Relaxed surfaces of LiAg3Mn2O6 (C2/m)

Miller indices refer to the conventional cell with roughly a = 5.2 Å, b = 8.9 Å, c = 6.4 Å, beta = 105.8°. A slab's termination, or an adsorbate's site, needn't be the most stable one. Unless it was free, the lattice is the bulk crystal's, which may come from another functional.

A (13-1) slab with H2O added as an adsorbate (18 Ag, 2 H, 6 Li, 12 Mn and 37 O atoms), relaxed in r2SCAN+U with the first 24 atoms held:
75
Lattice="8.7646 0 0 2.9301 12.769 0 0 0 20.5007" pbc="T T F"
O 1.599 1.241 6
O 7.139 1.278 6.002
O 7.444 7.63 5.999
O 4.216 7.664 6.005
O 4.369 1.287 6.168
O 10.213 7.679 6.174
Ag 1.494 3.24 6.42
Ag 7.342 9.627 6.429
Ag 7.293 3.243 6.537
Li 5.83 6.646 6.547
Ag 4.375 9.628 6.54
Mn 2.903 0.16 6.626
Mn 5.844 0.189 6.636
Li 8.752 0.259 6.553
Ag 4.361 3.3 6.594
Mn 8.75 6.545 6.621
Mn 2.918 6.571 6.633
Ag 10.21 9.69 6.6
O 1.461 5.285 6.708
O 7.313 11.67 6.767
O 7.4 5.237 7.112
O 4.291 5.292 7.121
O 4.485 11.621 7.118
O 10.147 11.681 7.127
O 2.856 0.535 8.484
O 5.895 0.544 8.5
O 2.973 6.926 8.496
O 8.706 6.905 8.477
O 8.775 0.496 8.581
O 5.852 6.881 8.574
Ag 8.775 2.517 8.942
Ag 2.923 2.544 9.017
Ag 5.835 2.536 9.043
Mn 4.393 5.732 9.011
Mn 7.289 5.704 8.982
Ag 2.922 8.92 9.05
Ag 5.853 8.903 8.952
Ag 8.767 8.912 8.993
Mn 4.378 12.093 8.997
Li 7.311 12.097 8.981
Mn 10.248 12.119 9.011
Li 1.471 5.744 9.058
O 5.837 4.559 9.411
O 2.922 10.944 9.427
O 8.714 4.504 9.488
O 5.798 10.896 9.506
O 8.837 10.914 9.519
O 2.995 4.539 9.591
O 7.393 6.141 10.867
O 4.301 6.221 10.887
O 4.485 12.543 10.878
O 10.138 12.584 10.89
O 1.453 6.165 11.164
Mn 8.769 4.868 11.347
O 7.315 12.527 11.26
Ag 1.492 1.774 11.407
Li 5.876 4.777 11.414
Mn 2.949 4.956 11.422
Ag 7.326 8.133 11.397
Mn 5.852 11.254 11.368
Mn 8.79 11.272 11.377
Ag 4.367 1.802 11.541
Ag 7.325 1.813 11.462
Ag 4.398 8.212 11.481
Li 2.941 11.187 11.455
Ag 10.198 8.201 11.563
O 7.323 10.144 11.83
O 1.484 3.794 11.864
O 4.297 3.795 11.991
O 7.489 3.778 12.006
O 4.554 10.176 12.013
O 10.094 10.195 12.012
H 3.771 4.614 13.4
O 3.141 5.388 13.467
H 2.333 5.035 13.861

A (13-1) slab with H2O added as an adsorbate (18 Ag, 2 H, 6 Li, 12 Mn and 37 O atoms), relaxed in r2SCAN+U with the first 24 atoms held:
75
Lattice="8.7646 0 0 2.9301 12.769 0 0 0 20.5007" pbc="T T F"
O 1.599 1.241 6
O 7.139 1.278 6.002
O 7.444 7.63 5.999
O 4.216 7.664 6.005
O 4.369 1.287 6.168
O 10.213 7.679 6.174
Ag 1.494 3.24 6.42
Ag 7.342 9.627 6.429
Ag 7.293 3.243 6.537
Li 5.83 6.646 6.547
Ag 4.375 9.628 6.54
Mn 2.903 0.16 6.626
Mn 5.844 0.189 6.636
Li 8.752 0.259 6.553
Ag 4.361 3.3 6.594
Mn 8.75 6.545 6.621
Mn 2.918 6.571 6.633
Ag 10.21 9.69 6.6
O 1.461 5.285 6.708
O 7.313 11.67 6.767
O 7.4 5.237 7.112
O 4.291 5.292 7.121
O 4.485 11.621 7.118
O 10.147 11.681 7.127
O 2.86 0.522 8.486
O 5.89 0.542 8.5
O 2.971 6.932 8.491
O 8.706 6.901 8.481
O 8.774 0.505 8.585
O 5.859 6.882 8.573
Ag 5.852 8.905 8.944
Ag 2.918 2.528 8.994
Ag 5.832 2.535 9.042
Ag 8.767 2.533 8.973
Mn 4.399 5.74 8.998
Mn 7.296 5.699 8.999
Ag 2.92 8.924 9.04
Ag 8.767 8.911 8.988
Mn 4.375 12.092 8.996
Li 7.31 12.087 8.974
Mn 10.247 12.121 9.01
Li 1.452 5.745 9.065
O 5.83 4.559 9.411
O 2.919 10.944 9.423
O 2.989 4.531 9.504
O 5.796 10.894 9.509
O 8.833 10.913 9.522
O 8.7 4.514 9.58
O 4.289 6.203 10.879
O 7.374 6.162 10.888
O 4.479 12.538 10.88
O 10.138 12.576 10.888
O 1.465 6.169 11.146
O 7.309 12.54 11.272
Ag 1.469 1.768 11.396
Ag 7.301 1.803 11.442
Li 5.838 4.768 11.403
Mn 2.932 4.898 11.358
Mn 8.762 4.925 11.419
Ag 7.317 8.157 11.392
Mn 5.846 11.258 11.371
Mn 8.785 11.278 11.381
Ag 4.391 8.199 11.456
Li 2.936 11.18 11.452
Ag 4.34 1.818 11.571
Ag 10.194 8.202 11.555
O 1.465 3.785 11.817
O 7.318 10.156 11.843
O 4.228 3.817 11.999
O 7.427 3.757 12.003
O 4.55 10.162 11.999
O 10.086 10.192 12.013
H 7.934 4.641 13.444
O 8.583 5.395 13.466
H 8.074 6.197 13.636

A (13-1) slab with H2O added as an adsorbate (18 Ag, 2 H, 6 Li, 12 Mn and 37 O atoms), relaxed in r2SCAN+U with the first 24 atoms held:
75
Lattice="8.7646 0 0 2.9301 12.769 0 0 0 20.5007" pbc="T T F"
O 1.599 1.241 6
O 7.139 1.278 6.002
O 7.444 7.63 5.999
O 4.216 7.664 6.005
O 4.369 1.287 6.168
O 10.213 7.679 6.174
Ag 1.494 3.24 6.42
Ag 7.342 9.627 6.429
Ag 7.293 3.243 6.537
Li 5.83 6.646 6.547
Ag 4.375 9.628 6.54
Mn 2.903 0.16 6.626
Mn 5.844 0.189 6.636
Li 8.752 0.259 6.553
Ag 4.361 3.3 6.594
Mn 8.75 6.545 6.621
Mn 2.918 6.571 6.633
Ag 10.21 9.69 6.6
O 1.461 5.285 6.708
O 7.313 11.67 6.767
O 7.4 5.237 7.112
O 4.291 5.292 7.121
O 4.485 11.621 7.118
O 10.147 11.681 7.127
O 2.857 0.546 8.484
O 5.897 0.543 8.501
O 2.967 6.921 8.494
O 8.706 6.899 8.475
O 8.775 0.497 8.578
O 5.851 6.88 8.572
Ag 8.781 2.514 8.94
Ag 5.846 2.541 9.022
Ag 2.93 2.557 9.018
Li 1.482 5.703 9.029
Mn 4.38 5.723 9.016
Mn 7.283 5.707 8.976
Ag 5.851 8.901 8.959
Ag 8.773 8.904 8.992
Mn 4.381 12.101 8.999
Li 7.312 12.096 8.992
Mn 10.252 12.117 9.011
Ag 2.929 8.917 9.059
O 5.833 4.557 9.425
O 2.929 10.946 9.433
O 8.705 4.498 9.484
O 5.794 10.898 9.507
O 8.846 10.906 9.519
O 3.02 4.528 9.629
O 7.395 6.148 10.863
O 4.305 6.254 10.869
O 4.494 12.573 10.88
O 10.144 12.584 10.891
O 1.426 6.186 11.072
O 7.322 12.518 11.217
Mn 8.764 4.868 11.336
Ag 1.51 1.818 11.416
Li 5.907 4.874 11.393
Ag 7.327 8.14 11.4
Mn 5.847 11.262 11.368
Mn 8.795 11.266 11.377
Ag 4.399 1.774 11.531
Ag 7.338 1.813 11.451
Mn 2.905 5.085 11.495
Ag 4.398 8.226 11.521
Li 2.939 11.203 11.464
Ag 10.204 8.208 11.58
O 7.319 10.15 11.834
O 1.486 3.849 11.902
O 7.473 3.784 11.985
O 4.548 10.201 12.029
O 10.095 10.202 12.031
O 4.335 3.815 12.053
H 4.278 3.931 13.012
O 3.086 5.79 13.219
H 2.268 5.679 13.714

A (13-1) slab with NH3 added as an adsorbate (18 Ag, 3 H, 6 Li, 12 Mn, 1 N and 36 O atoms), relaxed in r2SCAN+U with the first 24 atoms held:
76
Lattice="8.7646 0 0 2.9301 12.769 0 0 0 20.5007" pbc="T T F"
O 1.599 1.241 6
O 7.139 1.278 6.002
O 7.444 7.63 5.999
O 4.216 7.664 6.005
O 4.369 1.287 6.168
O 10.213 7.679 6.174
Ag 1.494 3.24 6.42
Ag 7.342 9.627 6.429
Ag 7.293 3.243 6.537
Li 5.83 6.646 6.547
Ag 4.375 9.628 6.54
Mn 2.903 0.16 6.626
Mn 5.844 0.189 6.636
Li 8.752 0.259 6.553
Ag 4.361 3.3 6.594
Mn 8.75 6.545 6.621
Mn 2.918 6.571 6.633
Ag 10.21 9.69 6.6
O 1.461 5.285 6.708
O 7.313 11.67 6.767
O 7.4 5.237 7.112
O 4.291 5.292 7.121
O 4.485 11.621 7.118
O 10.147 11.681 7.127
O 2.855 0.536 8.484
O 5.894 0.541 8.499
O 2.974 6.926 8.496
O 8.71 6.904 8.477
O 8.774 0.498 8.583
O 5.853 6.881 8.575
Ag 8.779 2.519 8.946
Ag 5.857 8.904 8.938
Ag 2.925 2.549 9.016
Ag 5.831 2.533 9.044
Mn 4.39 5.724 9.016
Mn 7.29 5.705 8.981
Ag 2.922 8.923 9.028
Ag 8.768 8.912 8.979
Mn 4.378 12.094 8.996
Li 7.31 12.083 8.967
Mn 10.249 12.119 9.01
Li 1.482 5.741 9.074
O 5.841 4.556 9.407
O 2.922 10.942 9.423
O 8.716 4.506 9.491
O 5.797 10.892 9.503
O 8.838 10.91 9.518
O 2.998 4.539 9.597
O 7.394 6.137 10.869
O 4.315 6.221 10.895
O 4.485 12.542 10.88
O 10.135 12.581 10.888
O 1.452 6.168 11.175
O 7.315 12.519 11.265
Ag 1.496 1.778 11.413
Li 5.883 4.753 11.398
Mn 8.777 4.869 11.352
Ag 7.326 8.131 11.385
Ag 4.406 8.22 11.449
Li 2.941 11.182 11.448
Mn 5.852 11.252 11.367
Mn 8.79 11.268 11.376
Ag 4.357 1.801 11.503
Ag 7.321 1.812 11.459
Mn 2.972 4.948 11.455
Ag 10.19 8.205 11.545
O 7.322 10.139 11.834
O 1.491 3.797 11.874
O 4.305 3.778 11.951
O 7.496 3.775 12.013
O 4.551 10.172 12.018
O 10.096 10.193 12.017
N 3.026 5.542 13.468
H 3.283 6.512 13.622
H 3.742 4.92 13.831
H 2.145 5.349 13.931

A (13-1) slab with NH3 added as an adsorbate (18 Ag, 3 H, 6 Li, 12 Mn, 1 N and 36 O atoms), relaxed in r2SCAN+U with the first 24 atoms held:
76
Lattice="8.7646 0 0 2.9301 12.769 0 0 0 20.5007" pbc="T T F"
O 1.599 1.241 6
O 7.139 1.278 6.002
O 7.444 7.63 5.999
O 4.216 7.664 6.005
O 4.369 1.287 6.168
O 10.213 7.679 6.174
Ag 1.494 3.24 6.42
Ag 7.342 9.627 6.429
Ag 7.293 3.243 6.537
Li 5.83 6.646 6.547
Ag 4.375 9.628 6.54
Mn 2.903 0.16 6.626
Mn 5.844 0.189 6.636
Li 8.752 0.259 6.553
Ag 4.361 3.3 6.594
Mn 8.75 6.545 6.621
Mn 2.918 6.571 6.633
Ag 10.21 9.69 6.6
O 1.461 5.285 6.708
O 7.313 11.67 6.767
O 7.4 5.237 7.112
O 4.291 5.292 7.121
O 4.485 11.621 7.118
O 10.147 11.681 7.127
O 2.864 0.521 8.487
O 5.894 0.545 8.501
O 2.969 6.931 8.492
O 8.701 6.907 8.483
O 8.779 0.499 8.578
O 5.854 6.882 8.579
Ag 8.774 2.52 8.949
Ag 2.923 2.529 9.002
Li 1.458 5.738 9.029
Mn 4.396 5.738 9.004
Mn 7.291 5.7 8.991
Ag 2.913 8.926 9.032
Ag 5.864 8.901 8.968
Ag 8.754 8.903 9.042
Mn 4.379 12.09 8.999
Li 7.315 12.07 8.952
Mn 10.251 12.124 9.012
Ag 5.834 2.535 9.05
O 5.828 4.557 9.421
O 2.922 10.944 9.43
O 2.982 4.535 9.523
O 8.716 4.507 9.503
O 5.797 10.891 9.521
O 8.841 10.918 9.534
O 7.399 6.141 10.866
O 4.284 6.218 10.878
O 4.481 12.543 10.88
O 10.153 12.601 10.888
O 1.461 6.165 11.253
O 7.319 12.567 11.293
Ag 1.485 1.767 11.408
Li 5.866 4.802 11.437
Mn 2.942 4.908 11.381
Mn 8.767 4.874 11.372
Ag 4.375 8.222 11.438
Mn 5.865 11.278 11.382
Mn 8.799 11.305 11.393
Ag 7.323 1.824 11.465
Ag 7.316 8.123 11.496
Li 2.956 11.182 11.458
Ag 4.356 1.843 11.59
Ag 10.192 8.213 11.574
O 7.338 10.186 11.837
O 1.484 3.777 11.85
O 4.253 3.842 12.024
O 7.472 3.784 12.018
O 4.581 10.174 12.048
O 10.097 10.21 12.03
H 5.989 8.888 13.828
N 6.629 8.1 13.853
H 6.177 7.327 14.325
H 7.432 8.381 14.402

A (13-1) slab with NH3 added as an adsorbate (18 Ag, 3 H, 6 Li, 12 Mn, 1 N and 36 O atoms), relaxed in r2SCAN+U with the first 24 atoms held:
76
Lattice="8.7646 0 0 2.9301 12.769 0 0 0 20.5007" pbc="T T F"
O 1.599 1.241 6
O 7.139 1.278 6.002
O 7.444 7.63 5.999
O 4.216 7.664 6.005
O 4.369 1.287 6.168
O 10.213 7.679 6.174
Ag 1.494 3.24 6.42
Ag 7.342 9.627 6.429
Ag 7.293 3.243 6.537
Li 5.83 6.646 6.547
Ag 4.375 9.628 6.54
Mn 2.903 0.16 6.626
Mn 5.844 0.189 6.636
Li 8.752 0.259 6.553
Ag 4.361 3.3 6.594
Mn 8.75 6.545 6.621
Mn 2.918 6.571 6.633
Ag 10.21 9.69 6.6
O 1.461 5.285 6.708
O 7.313 11.67 6.767
O 7.4 5.237 7.112
O 4.291 5.292 7.121
O 4.485 11.621 7.118
O 10.147 11.681 7.127
O 2.857 0.542 8.486
O 5.898 0.543 8.501
O 2.962 6.919 8.496
O 8.707 6.895 8.477
O 8.776 0.496 8.579
O 5.847 6.878 8.578
Ag 8.782 2.515 8.941
Ag 5.857 8.9 8.943
Ag 5.845 2.54 9.025
Ag 2.931 2.553 9.01
Li 1.485 5.691 9.03
Mn 4.371 5.716 9.023
Mn 7.28 5.706 8.979
Ag 2.924 8.918 9.04
Ag 8.771 8.901 8.986
Mn 4.381 12.098 8.996
Li 7.314 12.097 8.996
Mn 10.253 12.116 9.008
O 5.83 4.556 9.427
O 2.928 10.943 9.427
O 8.703 4.499 9.491
O 5.795 10.892 9.501
O 8.848 10.902 9.515
O 3.018 4.52 9.603
O 7.39 6.145 10.867
O 4.29 6.247 10.901
O 4.496 12.561 10.877
O 10.144 12.58 10.889
O 1.427 6.183 11.113
O 7.322 12.505 11.2
Mn 8.758 4.864 11.344
Ag 1.508 1.803 11.409
Li 5.9 4.856 11.393
Ag 7.329 8.136 11.399
Mn 5.851 11.254 11.361
Mn 8.798 11.261 11.373
Ag 4.399 1.752 11.531
Ag 7.336 1.81 11.451
Mn 2.895 5.058 11.521
Ag 4.408 8.239 11.465
Li 2.941 11.202 11.458
Ag 10.198 8.213 11.564
O 7.323 10.144 11.834
O 1.47 3.825 11.894
O 4.345 3.782 12.042
O 7.467 3.78 11.987
O 4.549 10.194 12.02
O 10.101 10.2 12.028
H 4.266 3.922 13
N 3.045 5.59 13.409
H 3.262 6.586 13.462
H 2.127 5.498 13.843

A (13-1) slab with NH3 added as an adsorbate (18 Ag, 3 H, 6 Li, 12 Mn, 1 N and 36 O atoms), relaxed in r2SCAN+U with the first 24 atoms held:
76
Lattice="8.7646 0 0 2.9301 12.769 0 0 0 20.5007" pbc="T T F"
O 1.599 1.241 6
O 7.139 1.278 6.002
O 7.444 7.63 5.999
O 4.216 7.664 6.005
O 4.369 1.287 6.168
O 10.213 7.679 6.174
Ag 1.494 3.24 6.42
Ag 7.342 9.627 6.429
Ag 7.293 3.243 6.537
Li 5.83 6.646 6.547
Ag 4.375 9.628 6.54
Mn 2.903 0.16 6.626
Mn 5.844 0.189 6.636
Li 8.752 0.259 6.553
Ag 4.361 3.3 6.594
Mn 8.75 6.545 6.621
Mn 2.918 6.571 6.633
Ag 10.21 9.69 6.6
O 1.461 5.285 6.708
O 7.313 11.67 6.767
O 7.4 5.237 7.112
O 4.291 5.292 7.121
O 4.485 11.621 7.118
O 10.147 11.681 7.127
O 2.854 0.536 8.486
O 5.894 0.54 8.501
O 2.972 6.925 8.497
O 8.71 6.904 8.476
O 8.773 0.495 8.583
O 5.852 6.88 8.575
Ag 8.775 2.515 8.944
Ag 5.855 8.903 8.942
Ag 2.923 2.548 9.017
Ag 5.832 2.533 9.044
Mn 4.389 5.725 9.017
Mn 7.289 5.705 8.98
Ag 2.921 8.921 9.035
Ag 8.765 8.911 8.982
Mn 4.378 12.092 8.997
Li 7.31 12.087 8.971
Mn 10.247 12.117 9.011
Li 1.478 5.738 9.067
O 5.84 4.557 9.405
O 2.921 10.941 9.425
O 8.715 4.503 9.487
O 5.797 10.892 9.506
O 8.835 10.909 9.52
O 2.998 4.539 9.597
O 7.394 6.136 10.867
O 4.311 6.22 10.899
O 4.484 12.538 10.88
O 10.136 12.579 10.891
O 1.453 6.166 11.169
Mn 8.777 4.866 11.343
O 7.314 12.519 11.273
Ag 1.493 1.771 11.407
Li 5.88 4.753 11.398
Ag 7.325 8.128 11.39
Li 2.939 11.182 11.449
Mn 5.851 11.251 11.369
Mn 8.788 11.268 11.379
Ag 4.359 1.799 11.516
Ag 7.324 1.811 11.461
Mn 2.97 4.944 11.453
Ag 4.403 8.219 11.453
Ag 10.189 8.203 11.542
O 7.321 10.136 11.834
O 1.487 3.79 11.864
O 4.304 3.781 11.952
O 7.496 3.776 12.009
O 4.55 10.171 12.018
O 10.096 10.189 12.016
N 3.013 5.535 13.463
H 3.013 6.533 13.643
H 3.855 5.101 13.827
H 2.208 5.109 13.908

A (13-1) slab (18 Ag, 6 Li, 12 Mn and 36 O atoms), relaxed in r2SCAN+U with the first 24 atoms held:
72
Lattice="8.7646 0 0 2.9301 12.769 0 0 0 20.5007" pbc="T T F"
O 1.599 1.241 6
O 7.139 1.278 6.002
O 7.444 7.63 5.999
O 4.216 7.664 6.005
O 4.369 1.287 6.168
O 10.213 7.679 6.174
Ag 1.494 3.24 6.42
Ag 7.342 9.627 6.429
Ag 7.293 3.243 6.537
Li 5.83 6.646 6.547
Ag 4.375 9.628 6.54
Mn 2.903 0.16 6.626
Mn 5.844 0.189 6.636
Li 8.752 0.259 6.553
Ag 4.361 3.3 6.594
Mn 8.75 6.545 6.621
Mn 2.918 6.571 6.633
Ag 10.21 9.69 6.6
O 1.461 5.285 6.708
O 7.313 11.67 6.767
O 7.4 5.237 7.112
O 4.291 5.292 7.121
O 4.485 11.621 7.118
O 10.147 11.681 7.127
O 2.86 0.521 8.487
O 5.894 0.545 8.501
O 2.972 6.928 8.496
O 8.706 6.904 8.481
O 8.776 0.496 8.584
O 5.856 6.879 8.577
Ag 2.921 2.526 8.999
Ag 8.774 2.518 8.951
Li 1.462 5.737 9.031
Mn 4.397 5.733 9.005
Mn 7.292 5.701 8.991
Ag 5.855 8.901 8.952
Ag 8.77 8.91 9.001
Mn 4.377 12.086 8.997
Li 7.313 12.085 8.974
Mn 10.248 12.119 9.012
Ag 5.835 2.534 9.05
Ag 2.919 8.919 9.051
O 5.833 4.556 9.419
O 2.919 10.941 9.425
O 2.983 4.531 9.516
O 8.717 4.508 9.502
O 5.8 10.891 9.507
O 8.835 10.915 9.521
O 7.393 6.143 10.875
O 4.291 6.199 10.885
O 4.48 12.528 10.881
O 10.14 12.584 10.89
O 1.462 6.151 11.245
O 7.313 12.534 11.275
Ag 1.482 1.751 11.407
Li 5.857 4.796 11.449
Mn 2.941 4.891 11.378
Mn 8.766 4.864 11.368
Ag 7.329 8.134 11.404
Mn 5.854 11.249 11.371
Mn 8.79 11.276 11.381
Ag 7.315 1.809 11.464
Ag 4.4 8.193 11.463
Li 2.944 11.176 11.454
Ag 4.351 1.81 11.579
Ag 10.198 8.194 11.575
O 1.475 3.763 11.834
O 7.326 10.145 11.832
O 4.247 3.809 12.002
O 7.469 3.774 11.998
O 4.556 10.156 12
O 10.095 10.191 12.005
